Relaxed structures from a DFT study of interstitial H in amorphous In-Ga-Zn oxide (In:Ga:Zn = 3:2:1)

They can include metastable forms and reference structures, such as a clean host or a free molecule. Learned potentials proposed many of the starting structures, and made any amorphous part.

A periodic cell (Ga24HIn36O102Zn12, charge +1), relaxed in HSE06:
175
Lattice="12.9878 0 0 0 12.9878 0 0 0 12.9878" pbc="T T T"
O 10.169 11.463 0.11
In 0.301 4.413 0.151
O 0.662 11.875 0.188
O 9.03 9.151 0.437
Ga 10.273 0.302 0.49
O 0.719 2.44 0.805
O 12.344 9.495 0.769
In 2.711 11.951 0.794
O 2.917 5.829 0.924
Ga 4.229 4.492 1.046
Ga 0.439 8.053 0.971
In 7.386 1.48 1.112
O 5.479 0.664 1.169
O 10.587 6.753 1.348
O 5.626 5.61 1.403
O 0.151 6.232 1.446
O 6.618 8.11 1.421
O 7.516 3.583 1.485
O 11.614 3.99 1.526
In 5.95 10.126 1.585
Ga 12.496 11.213 1.596
In 8.656 7.484 1.654
O 9.435 1.403 1.781
Zn 9.311 10.507 1.793
O 11.672 12.98 1.946
O 3.986 10.849 1.986
In 11.952 2.095 2.228
O 7.596 11.286 2.176
In 2.108 2.454 2.324
O 4.029 3.268 2.448
Ga 11.578 5.614 2.365
O 1.558 8.302 2.401
O 2.789 0.43 2.568
In 1.975 6.313 2.796
O 10.92 10.634 2.817
O 0.844 10.966 2.901
In 5.616 7.11 3.019
In 4.825 0.598 3.11
O 1.501 4.327 3.114
Ga 7.365 4.404 3.12
O 7.665 6.216 3.199
O 8.906 8.42 3.509
O 0.564 1.693 3.582
Zn 9.075 1.707 3.62
O 5.355 9.249 3.592
O 6.907 1.218 3.711
Ga 3.867 10.475 3.815
Zn 10.883 12.331 3.754
O 3.864 6.364 3.875
Ga 0.894 9.312 3.884
O 12.339 8.185 4.035
In 1.327 12.711 4.015
Zn 4.072 4.367 4.099
In 7.436 12.013 4.094
O 10.998 2.423 4.194
O 8.606 3.52 4.216
O 11.147 5.49 4.153
O 5.362 11.849 4.228
In 10.609 9.176 4.336
O 6.002 4.264 4.402
O 9.223 12.963 4.546
O 2.706 9.143 4.611
Ga 8.232 7.213 4.823
Ga 10.272 4.029 4.856
O 12.393 12.611 4.949
Zn 1.183 4.413 5.004
O 1.253 6.388 5.034
O 2.938 11.715 4.962
O 4.531 1.345 5.093
O 6.39 7.556 5.289
Ga 6.11 9.4 5.336
In 6.377 2.414 5.424
Zn 12.322 6.781 5.361
O 7.622 10.405 5.437
In 12.447 1.7 5.586
O 2.961 3.708 5.61
O 0.423 10.066 5.633
In 2.972 7.33 5.731
O 10.549 10.716 5.728
Ga 3.034 1.906 5.929
O 1.494 0.94 5.95
H 8.813 2.475 5.962
O 8.141 5.722 6
O 9.448 8.033 6.06
O 12.951 3.654 6.224
Zn 4.657 12.235 6.194
Ga 12.189 11.289 6.279
Zn 9.338 0.101 6.464
In 6.131 5.641 6.508
O 4.898 10.155 6.479
In 2.223 10.464 6.539
O 8.272 2.006 6.611
O 10.241 3.818 6.747
O 4.094 5.986 6.821
O 11.024 0.845 6.92
O 11.478 6.302 7.035
In 9.03 9.867 6.993
O 5.697 3.529 7.056
Ga 11.865 4.552 7.383
O 2.637 8.623 7.373
O 5.909 0.114 7.461
In 9.405 6.304 7.536
In 3.637 4.14 7.684
O 3.286 1.899 7.774
O 0.14 11.766 7.788
O 3.08 11.929 7.836
O 8.792 11.88 7.821
In 1.599 0.41 8.032
Ga 8.956 3.007 8.168
Zn 4.447 9.591 8.233
O 0.059 1.774 8.42
O 7.391 9.604 8.406
O 10.653 10.009 8.429
O 6.131 6.176 8.645
Ga 11.384 0.968 8.682
In 5.247 1.696 8.707
O 8.589 4.702 8.716
In 6.784 11.67 8.691
O 2.069 4.179 9.085
Zn 1.814 8.447 9.137
O 7.31 2.371 9.209
O 12.172 4.438 9.178
O 9.387 7.566 9.17
O 10.126 2.139 9.415
Ga 0.561 3.228 9.408
O 0.191 7.457 9.399
Ga 9.754 11.383 9.424
O 4.72 3.661 9.54
In 11.373 8.417 9.549
In 6.728 4.428 9.683
O 3.937 8.453 9.704
O 5.069 10.879 9.665
Ga 12.968 11.382 9.659
O 11.258 12.456 9.728
Ga 5.113 7.073 9.836
Ga 8.052 8.638 9.843
O 1.626 10.301 9.76
In 3.206 11.96 10.154
O 8.087 12.382 10.241
O 1.17 12.861 10.185
O 4.515 0.657 10.365
Zn 12.958 5.898 10.459
O 9.113 10.01 10.709
O 6.544 8.021 10.809
O 12.24 10.086 10.828
In 8.082 1.454 10.929
In 3.172 4.317 10.879
O 0.203 2.738 11.13
O 4.024 6.184 11.07
In 11.009 3.026 11.278
In 4.837 9.651 11.417
O 10.989 7.648 11.526
O 6.52 5.042 11.643
O 9.009 3.233 11.747
O 1.437 5.334 11.66
Zn 1.236 9.957 11.71
O 11.561 4.994 11.873
O 3.148 10.832 11.974
In 0.635 0.885 12.172
O 6.587 2.242 12.197
In 8.144 11.281 12.164
In 4.632 1.478 12.324
In 10.798 9.561 12.34
O 11.431 1.29 12.437
O 1.486 8.134 12.428
Ga 10.36 6.258 12.524
Ga 2.952 7.007 12.451
O 2.73 0.669 12.615
O 3.808 3.411 12.606
O 6.258 10.644 12.583
O 8.474 0.319 12.672
Ga 7.777 4.219 12.727
In 6.179 6.855 12.699
O 4.45 8.11 12.774
O 8.539 6.011 12.933

A periodic cell (Ga24HIn36O102Zn12, charge +1), relaxed in r2SCAN:
175
Lattice="12.9878 0 0 0 12.9878 0 0 0 12.9878" pbc="T T T"
O 10.211 11.464 0.104
O 0.658 11.805 0.115
In 0.238 4.393 0.207
O 8.995 9.186 0.422
Ga 10.315 0.317 0.481
O 0.626 2.414 0.84
O 12.339 9.467 0.758
In 2.694 11.942 0.834
O 3.003 5.864 0.975
Ga 0.46 8.048 0.959
Ga 4.215 4.461 1.104
O 5.492 0.647 1.178
In 7.429 1.442 1.17
O 7.558 3.552 1.398
O 10.555 6.76 1.364
O 6.568 8.129 1.412
O 0.153 6.241 1.466
O 11.537 4.032 1.629
O 5.696 5.476 1.57
In 5.944 10.18 1.591
Ga 12.498 11.195 1.568
In 8.628 7.521 1.656
O 9.554 1.461 1.849
Zn 9.335 10.526 1.797
O 11.713 12.963 1.914
O 3.974 10.833 2.026
O 7.622 11.323 2.16
In 11.859 2.103 2.294
In 2.06 2.451 2.333
Ga 11.584 5.687 2.431
O 1.606 8.322 2.372
O 4.028 3.219 2.506
O 2.774 0.444 2.602
H 9.278 3.772 2.784
Ga 7.04 4.558 2.844
In 1.988 6.331 2.827
O 10.957 10.613 2.797
O 0.893 10.979 2.845
In 4.826 0.697 3.125
O 1.479 4.339 3.106
In 5.571 7.21 3.06
O 7.592 6.297 3.186
O 8.917 8.447 3.514
O 0.511 1.732 3.624
O 8.819 3.816 3.647
O 5.387 9.294 3.648
O 6.986 1.271 3.655
Zn 10.871 12.303 3.741
Zn 9.051 1.675 3.75
O 3.883 6.347 3.919
Ga 0.919 9.325 3.856
Ga 3.876 10.506 3.87
O 12.386 8.13 3.972
In 1.314 12.717 4.027
In 7.428 12.005 4.108
Zn 4.114 4.348 4.16
O 11.18 5.535 4.229
O 5.348 11.911 4.23
O 10.909 2.439 4.304
In 10.665 9.141 4.324
O 6.063 4.198 4.385
O 2.708 9.15 4.621
O 9.234 12.906 4.564
Ga 8.253 7.195 4.804
Ga 10.244 4.088 4.926
O 12.383 12.622 4.913
Zn 1.166 4.406 4.999
O 2.923 11.724 5.02
O 4.569 1.395 5.12
O 1.269 6.384 5.051
Zn 12.356 6.809 5.402
O 6.419 7.548 5.353
Ga 6.126 9.387 5.412
In 6.455 2.384 5.518
O 7.623 10.404 5.451
In 12.429 1.707 5.633
O 2.954 3.726 5.621
O 0.362 10.088 5.564
O 10.544 10.691 5.687
In 2.969 7.364 5.777
Ga 3.04 1.918 5.939
O 8.204 5.631 5.902
O 1.497 0.945 5.965
O 9.455 7.995 6.063
Zn 4.622 12.233 6.221
O 0.002 3.665 6.285
Ga 12.137 11.341 6.277
Zn 9.217 0.273 6.498
O 8.303 2.038 6.462
In 6.166 5.651 6.518
O 4.896 10.166 6.503
In 2.101 10.506 6.606
O 10.277 3.906 6.775
O 11.07 0.652 6.913
O 4.108 6.03 6.861
In 9.051 9.872 6.969
O 5.69 3.593 7.082
O 11.542 6.368 7.105
O 5.899 0.112 7.446
Ga 11.908 4.603 7.428
O 2.582 8.662 7.412
In 9.415 6.264 7.511
In 3.628 4.172 7.701
O 3.273 1.917 7.791
O 0.223 11.682 7.756
O 8.804 11.895 7.811
O 3.1 11.941 7.871
Ga 8.883 2.971 7.987
In 1.608 0.428 8.061
Zn 4.399 9.616 8.241
O 0.02 1.773 8.409
O 7.402 9.583 8.38
O 10.678 9.996 8.402
O 8.537 4.655 8.639
O 6.166 6.201 8.647
Ga 11.346 0.939 8.674
In 5.228 1.67 8.731
In 6.798 11.657 8.673
O 2.033 4.228 9.087
O 7.262 2.33 9.185
O 12.122 4.412 9.245
O 9.389 7.524 9.164
Zn 1.836 8.429 9.219
O 10.06 2.11 9.327
Ga 0.561 3.223 9.395
O 0.227 7.415 9.437
Ga 9.765 11.363 9.41
In 11.383 8.369 9.517
O 4.684 3.642 9.566
In 6.705 4.396 9.641
O 3.922 8.46 9.711
O 5.085 10.874 9.672
Ga 12.979 11.354 9.657
O 11.284 12.422 9.723
Ga 5.097 7.067 9.82
Ga 8.053 8.614 9.819
O 1.644 10.299 9.806
In 3.209 11.941 10.18
O 1.162 12.864 10.185
O 8.112 12.364 10.257
O 4.492 0.65 10.4
Zn 12.959 5.905 10.548
O 9.124 9.983 10.692
O 6.541 8.024 10.804
O 12.238 10.044 10.805
In 8.122 1.441 10.894
In 3.138 4.284 10.907
O 3.972 6.169 11.013
O 0.254 2.762 11.137
In 11.02 3.054 11.147
In 4.853 9.632 11.43
O 10.982 7.606 11.525
O 9.019 3.263 11.648
O 6.444 5.029 11.625
O 1.445 5.347 11.753
Zn 1.218 10.007 11.776
O 11.551 4.983 11.911
O 3.176 10.827 12.018
In 0.612 0.879 12.166
O 6.622 2.248 12.191
In 8.169 11.268 12.179
O 11.408 1.29 12.336
In 4.645 1.467 12.35
In 10.794 9.539 12.313
Ga 2.935 6.971 12.429
O 1.494 8.139 12.408
Ga 10.318 6.238 12.542
Ga 7.715 4.134 12.627
O 6.253 10.679 12.585
O 8.507 0.336 12.711
O 2.708 0.69 12.675
O 3.803 3.4 12.654
In 6.227 6.844 12.69
O 4.462 8.048 12.762
O 8.476 6.006 12.927

A periodic cell (Ga24HIn36O102Zn12, charge +1), relaxed in HSE06:
175
Lattice="12.9878 0 0 0 12.9878 0 0 0 12.9878" pbc="T T T"
O 10.152 11.459 0.098
In 0.214 4.372 0.163
O 0.683 11.813 0.151
Ga 10.289 0.305 0.487
O 9.033 9.133 0.452
O 0.65 2.414 0.828
O 12.354 9.472 0.754
In 2.724 11.962 0.822
O 3.011 5.892 0.962
Ga 0.461 8.037 0.965
In 7.423 1.463 1.147
Ga 4.213 4.481 1.087
O 5.491 0.694 1.189
O 7.581 3.563 1.394
O 0.151 6.223 1.442
O 10.542 6.697 1.367
O 6.587 8.117 1.432
O 11.561 3.986 1.603
O 5.701 5.479 1.557
In 5.957 10.157 1.589
Ga 12.513 11.187 1.591
In 8.645 7.496 1.686
O 9.511 1.428 1.839
Zn 9.323 10.511 1.788
O 11.693 12.944 1.918
O 3.989 10.839 2.007
O 7.611 11.294 2.178
In 11.886 2.069 2.267
In 2.064 2.448 2.329
Ga 11.601 5.635 2.403
O 1.578 8.293 2.398
O 4.003 3.246 2.48
O 2.796 0.448 2.611
H 9.262 3.756 2.789
Ga 7.035 4.559 2.834
In 1.987 6.31 2.817
O 10.945 10.604 2.8
O 0.881 10.968 2.882
In 4.843 0.686 3.135
O 1.483 4.331 3.109
In 5.576 7.203 3.066
O 7.58 6.291 3.205
O 8.922 8.416 3.534
O 0.521 1.698 3.6
O 5.382 9.293 3.634
O 6.985 1.256 3.68
Zn 9.047 1.654 3.735
O 8.834 3.806 3.661
Ga 3.881 10.506 3.847
Zn 10.884 12.281 3.768
O 3.881 6.35 3.901
Ga 0.92 9.315 3.879
O 12.376 8.159 4.018
In 1.332 12.711 4.029
In 7.435 12.005 4.102
Zn 4.112 4.346 4.152
O 11.225 5.49 4.199
O 5.361 11.905 4.225
O 10.93 2.396 4.262
O 6.056 4.169 4.35
In 10.647 9.142 4.326
O 2.724 9.146 4.617
O 9.235 12.89 4.569
Ga 8.223 7.204 4.832
Ga 10.303 4.043 4.892
O 12.407 12.601 4.933
Zn 1.179 4.403 5.006
O 1.276 6.381 5.049
O 2.941 11.721 5.002
O 4.584 1.39 5.124
O 6.388 7.568 5.349
Zn 12.356 6.791 5.392
Ga 6.117 9.405 5.396
In 6.456 2.41 5.514
O 7.619 10.411 5.451
In 12.44 1.685 5.61
O 2.958 3.711 5.625
O 0.416 10.078 5.605
O 10.577 10.668 5.705
In 2.964 7.354 5.768
Ga 3.057 1.909 5.946
O 1.51 0.946 5.957
O 8.144 5.676 5.954
O 9.43 8.008 6.08
O 12.945 3.651 6.236
Zn 4.654 12.238 6.21
Ga 12.176 11.304 6.284
Zn 9.221 0.286 6.498
O 8.27 2.032 6.488
O 4.893 10.174 6.501
In 6.139 5.685 6.557
In 2.175 10.488 6.578
O 10.254 3.904 6.74
O 4.086 6.018 6.849
O 11.058 0.725 6.903
In 9.051 9.884 6.97
O 5.68 3.621 7.063
O 11.515 6.342 7.078
Ga 11.887 4.583 7.402
O 2.609 8.652 7.407
O 5.882 0.106 7.486
In 9.408 6.275 7.516
In 3.633 4.16 7.699
O 3.282 1.901 7.791
O 0.19 11.709 7.783
O 8.809 11.897 7.81
O 3.075 11.928 7.877
In 1.597 0.413 8.047
Ga 8.883 2.983 7.98
Zn 4.426 9.625 8.253
O 0.039 1.765 8.411
O 7.409 9.603 8.388
O 10.66 9.991 8.419
O 8.529 4.66 8.634
Ga 11.352 0.958 8.662
O 6.13 6.205 8.668
In 6.809 11.665 8.676
In 5.212 1.667 8.755
O 2.046 4.19 9.087
O 7.237 2.345 9.195
O 12.151 4.42 9.205
O 9.39 7.53 9.17
Zn 1.82 8.454 9.197
O 10.072 2.134 9.321
Ga 0.557 3.214 9.402
O 0.202 7.444 9.437
Ga 9.77 11.371 9.405
In 11.369 8.388 9.545
O 4.681 3.654 9.56
In 6.697 4.404 9.633
O 3.944 8.484 9.726
O 5.093 10.899 9.677
Ga 12.969 11.37 9.67
O 11.27 12.445 9.716
Ga 8.065 8.63 9.819
O 1.628 10.306 9.829
Ga 5.102 7.085 9.86
In 3.203 11.947 10.175
O 8.097 12.39 10.245
O 1.165 12.865 10.197
O 4.473 0.661 10.419
Zn 12.961 5.888 10.496
O 9.113 10.007 10.699
O 6.562 8.033 10.807
O 12.215 10.07 10.819
In 8.085 1.458 10.89
In 3.138 4.318 10.899
O 3.949 6.199 11.03
O 0.193 2.728 11.123
In 10.992 3.021 11.174
In 4.87 9.666 11.424
O 10.968 7.62 11.537
O 8.998 3.253 11.648
O 6.455 5.055 11.609
O 1.401 5.291 11.716
Zn 1.22 10.017 11.789
O 11.509 4.965 11.893
O 3.197 10.851 12.011
In 8.157 11.306 12.148
In 0.615 0.877 12.173
O 6.603 2.262 12.195
In 10.788 9.544 12.332
O 11.407 1.282 12.379
In 4.63 1.494 12.356
O 1.525 8.151 12.437
Ga 10.309 6.24 12.534
Ga 2.994 7.035 12.461
O 3.814 3.429 12.629
Ga 7.705 4.145 12.621
O 6.282 10.665 12.593
O 8.489 0.354 12.688
O 2.707 0.71 12.69
In 6.284 6.867 12.691
O 4.525 8.081 12.754
O 8.464 6.017 12.924

A periodic cell (Ga24HIn36O102Zn12, charge +1), relaxed in r2SCAN:
175
Lattice="12.9878 0 0 0 12.9878 0 0 0 12.9878" pbc="T T T"
O 10.223 11.454 0.111
O 0.675 11.803 0.133
In 0.286 4.415 0.153
O 8.987 9.194 0.409
Ga 10.303 0.292 0.496
O 0.655 2.429 0.805
O 12.331 9.475 0.777
In 2.726 11.955 0.815
O 2.931 5.822 0.926
Ga 0.449 8.052 0.955
Ga 4.231 4.476 1.062
O 5.457 0.595 1.162
In 7.391 1.442 1.223
O 10.588 6.813 1.313
O 6.594 8.114 1.413
O 7.516 3.559 1.475
O 11.582 4.043 1.517
O 5.651 5.566 1.453
O 0.155 6.242 1.453
In 8.635 7.498 1.626
In 5.945 10.144 1.595
Ga 12.501 11.2 1.576
O 9.58 1.478 1.798
Zn 9.335 10.504 1.812
O 11.718 12.951 1.934
O 3.969 10.812 2.007
In 11.861 2.117 2.206
O 7.622 11.296 2.16
In 2.088 2.434 2.289
Ga 11.552 5.667 2.357
O 1.595 8.316 2.371
O 4.045 3.22 2.455
O 2.79 0.426 2.598
In 1.979 6.316 2.794
O 10.944 10.623 2.819
O 0.856 10.961 2.89
In 5.604 7.123 3.033
In 4.835 0.661 3.128
O 1.516 4.314 3.112
Ga 7.296 4.439 3.053
O 7.673 6.235 3.181
O 0.524 1.681 3.548
O 8.905 8.442 3.492
O 6.962 1.215 3.577
O 5.376 9.249 3.621
Zn 9.11 1.701 3.662
Ga 3.883 10.48 3.842
Zn 10.9 12.316 3.765
O 3.859 6.355 3.894
Ga 0.914 9.297 3.86
O 12.361 8.139 3.979
In 1.325 12.7 4.019
O 8.519 3.514 4.147
Zn 4.081 4.347 4.094
O 11.053 5.546 4.139
In 7.447 12.019 4.09
O 10.993 2.499 4.197
O 5.364 11.868 4.229
In 10.636 9.147 4.323
O 5.997 4.312 4.411
O 2.71 9.144 4.616
O 9.25 12.955 4.556
Ga 10.139 4.075 4.783
Ga 8.275 7.197 4.8
Zn 1.219 4.415 4.998
O 1.238 6.386 5.037
O 2.949 11.72 4.992
O 12.386 12.626 4.999
O 4.663 1.404 5.12
Zn 12.304 6.759 5.336
O 6.434 7.532 5.313
In 6.582 2.483 5.439
Ga 6.127 9.378 5.367
O 7.62 10.411 5.44
In 12.521 1.743 5.511
O 2.991 3.716 5.608
O 0.411 10.028 5.611
O 10.554 10.707 5.692
In 2.967 7.338 5.751
O 1.554 0.963 5.917
Ga 3.12 1.908 5.916
O 8.232 5.658 5.938
O 9.451 8.032 6.066
Zn 4.679 12.226 6.194
O 0.066 3.661 6.28
Ga 12.186 11.243 6.276
Zn 9.23 0.272 6.484
In 6.159 5.634 6.479
O 4.891 10.135 6.483
In 2.201 10.469 6.561
O 8.206 1.94 6.657
H 10.533 2.678 6.697
O 10.353 3.683 6.676
O 10.944 1.157 6.877
O 4.113 6.029 6.86
O 11.424 6.259 6.995
In 9.039 9.902 6.971
O 5.733 3.578 7.086
Ga 11.94 4.573 7.391
O 2.607 8.626 7.398
O 5.878 0.075 7.493
In 9.353 6.314 7.56
In 3.643 4.165 7.681
O 3.285 1.915 7.776
O 0.153 11.768 7.759
O 8.829 11.92 7.815
O 3.084 11.935 7.853
In 1.608 0.435 8.019
Ga 8.691 2.842 8.188
Zn 4.44 9.594 8.238
O 0.044 1.776 8.425
O 7.404 9.605 8.396
O 10.673 10.015 8.4
O 8.549 4.613 8.632
O 6.191 6.232 8.632
Ga 11.346 1.001 8.655
In 5.221 1.675 8.717
In 6.805 11.671 8.714
O 2.044 4.222 9.07
O 12.13 4.416 9.196
O 9.379 7.537 9.206
Zn 1.814 8.443 9.181
O 7.206 2.334 9.328
O 10.028 2.095 9.412
Ga 0.566 3.234 9.404
O 0.192 7.427 9.367
Ga 9.765 11.387 9.423
O 4.69 3.667 9.547
In 11.378 8.421 9.538
Ga 12.975 11.389 9.646
In 6.69 4.446 9.67
O 3.91 8.459 9.707
O 5.08 10.865 9.672
O 11.276 12.467 9.671
Ga 5.103 7.084 9.806
Ga 8.04 8.635 9.844
O 1.621 10.303 9.779
In 3.21 11.948 10.148
O 1.169 12.873 10.179
O 8.124 12.368 10.284
O 4.497 0.656 10.398
Zn 12.931 5.922 10.494
O 9.132 9.99 10.695
O 6.528 8.033 10.814
O 12.224 10.094 10.808
In 3.152 4.31 10.884
In 8.103 1.422 11.008
O 4.025 6.181 11.043
O 0.23 2.774 11.14
In 11.005 3.036 11.215
In 4.831 9.637 11.434
O 11.008 7.627 11.515
O 6.476 5.023 11.647
O 9.016 3.24 11.736
O 1.444 5.385 11.679
Zn 1.217 10.031 11.765
O 11.561 5.002 11.853
O 3.161 10.846 11.99
In 0.621 0.876 12.158
In 8.164 11.231 12.212
O 6.612 2.256 12.271
In 10.802 9.543 12.329
O 11.418 1.266 12.368
In 4.641 1.47 12.354
Ga 2.915 6.987 12.422
O 1.47 8.155 12.394
Ga 10.333 6.243 12.508
O 3.79 3.404 12.622
O 6.24 10.661 12.589
O 2.702 0.708 12.676
Ga 7.728 4.158 12.71
In 6.154 6.835 12.699
O 8.465 0.285 12.775
O 4.419 8.085 12.787
O 8.514 5.992 12.925

A periodic cell (Ga24HIn36O102Zn12, charge +1), relaxed in HSE06:
175
Lattice="12.9878 0 0 0 12.9878 0 0 0 12.9878" pbc="T T T"
In 0.253 4.386 0.111
O 10.166 11.453 0.107
O 0.692 11.816 0.167
O 9.026 9.145 0.44
Ga 10.269 0.284 0.509
O 0.684 2.423 0.795
O 12.343 9.478 0.774
In 2.746 11.969 0.803
O 2.926 5.861 0.904
Ga 4.223 4.511 1.035
Ga 0.452 8.043 0.957
O 5.461 0.649 1.179
In 7.387 1.469 1.215
O 10.566 6.739 1.316
O 5.632 5.613 1.399
O 0.149 6.227 1.42
O 6.624 8.119 1.43
O 7.496 3.58 1.479
O 11.597 3.988 1.494
In 5.962 10.13 1.589
Ga 12.514 11.193 1.598
In 8.652 7.476 1.659
O 9.514 1.432 1.807
Zn 9.33 10.491 1.803
O 11.694 12.935 1.939
O 3.99 10.823 1.983
In 11.906 2.076 2.185
O 7.619 11.274 2.176
In 2.101 2.44 2.287
Ga 11.576 5.612 2.323
O 4.02 3.273 2.429
O 1.564 8.286 2.398
O 2.815 0.435 2.601
In 1.977 6.293 2.779
O 10.934 10.613 2.826
O 0.854 10.955 2.915
In 5.605 7.117 3.011
In 4.853 0.638 3.139
O 1.485 4.31 3.091
Ga 7.339 4.424 3.087
O 7.643 6.233 3.201
O 0.552 1.656 3.535
O 8.922 8.404 3.517
O 6.961 1.214 3.624
O 5.374 9.246 3.605
Zn 9.101 1.689 3.671
Ga 3.893 10.477 3.811
Zn 10.907 12.302 3.782
O 3.865 6.348 3.866
Ga 0.919 9.297 3.887
O 12.361 8.181 4.047
In 1.349 12.694 4.018
O 8.594 3.534 4.132
Zn 4.112 4.345 4.095
O 11.135 5.498 4.111
In 7.465 12.014 4.086
O 11.027 2.44 4.16
O 5.39 11.857 4.217
In 10.622 9.152 4.337
O 6.025 4.257 4.413
O 2.732 9.134 4.606
O 9.252 12.939 4.569
Ga 10.232 4.029 4.743
Ga 8.238 7.21 4.832
Zn 1.24 4.404 4.988
O 1.256 6.374 5.03
O 2.978 11.716 4.961
O 12.407 12.614 4.995
O 4.657 1.368 5.133
Zn 12.32 6.744 5.327
O 6.403 7.55 5.32
Ga 6.119 9.392 5.352
O 7.618 10.412 5.442
In 12.533 1.717 5.5
In 6.56 2.458 5.472
O 3.001 3.69 5.595
O 0.48 10.06 5.648
In 2.974 7.319 5.733
O 10.591 10.684 5.719
O 1.558 0.946 5.915
Ga 3.119 1.892 5.924
O 8.177 5.695 5.979
O 9.426 8.043 6.088
O 0.051 3.643 6.236
Zn 4.716 12.246 6.168
Ga 12.224 11.243 6.282
Zn 9.238 0.288 6.493
In 6.142 5.638 6.504
O 4.885 10.152 6.478
In 2.303 10.441 6.524
O 10.365 3.674 6.64
O 8.197 1.948 6.671
H 10.533 2.674 6.687
O 4.097 5.988 6.818
O 10.954 1.166 6.876
O 11.405 6.232 6.966
In 9.041 9.914 6.977
O 5.715 3.577 7.088
Ga 11.943 4.556 7.362
O 2.639 8.601 7.383
O 5.865 0.087 7.52
In 9.356 6.316 7.56
In 3.638 4.146 7.679
O 3.281 1.898 7.777
O 0.078 11.828 7.799
O 8.829 11.924 7.816
O 3.05 11.922 7.862
In 1.587 0.416 8.011
Ga 8.682 2.846 8.201
Zn 4.487 9.609 8.251
O 0.055 1.771 8.428
O 7.404 9.63 8.402
O 10.646 10.014 8.43
O 8.529 4.617 8.621
O 6.137 6.227 8.643
Ga 11.354 1.004 8.653
In 5.195 1.677 8.743
In 6.815 11.69 8.712
O 2.051 4.183 9.069
Zn 1.794 8.47 9.142
O 12.162 4.431 9.156
O 9.375 7.543 9.2
O 7.188 2.343 9.332
O 10.041 2.116 9.403
Ga 0.557 3.226 9.417
O 0.164 7.457 9.37
Ga 9.76 11.399 9.427
O 4.678 3.677 9.546
In 11.361 8.437 9.564
In 6.672 4.453 9.657
O 3.94 8.493 9.715
O 5.089 10.903 9.675
Ga 12.953 11.406 9.666
O 11.248 12.492 9.7
Ga 5.103 7.102 9.841
Ga 8.049 8.653 9.838
O 1.595 10.311 9.787
In 3.198 11.957 10.142
O 1.163 12.872 10.2
O 8.105 12.394 10.274
O 4.476 0.668 10.417
Zn 12.921 5.906 10.448
O 9.113 10.012 10.706
O 6.548 8.039 10.809
O 12.203 10.111 10.828
In 3.14 4.349 10.877
In 8.057 1.438 11.012
O 0.159 2.731 11.127
O 3.984 6.22 11.052
In 10.966 3.002 11.249
In 4.851 9.678 11.421
O 10.982 7.638 11.525
O 6.478 5.051 11.62
O 1.382 5.31 11.638
O 8.983 3.231 11.743
O 11.505 4.98 11.835
Zn 1.221 10.032 11.762
O 3.172 10.865 11.978
In 0.622 0.873 12.168
In 8.154 11.269 12.184
O 6.587 2.279 12.276
In 10.794 9.547 12.348
O 11.411 1.27 12.431
In 4.622 1.501 12.363
O 1.505 8.168 12.422
Ga 10.308 6.241 12.496
Ga 2.987 7.066 12.461
O 3.791 3.435 12.598
O 6.266 10.656 12.594
O 2.704 0.719 12.687
Ga 7.693 4.163 12.705
In 6.226 6.867 12.696
O 8.441 0.305 12.753
O 4.492 8.13 12.778
O 8.484 6.007 12.923
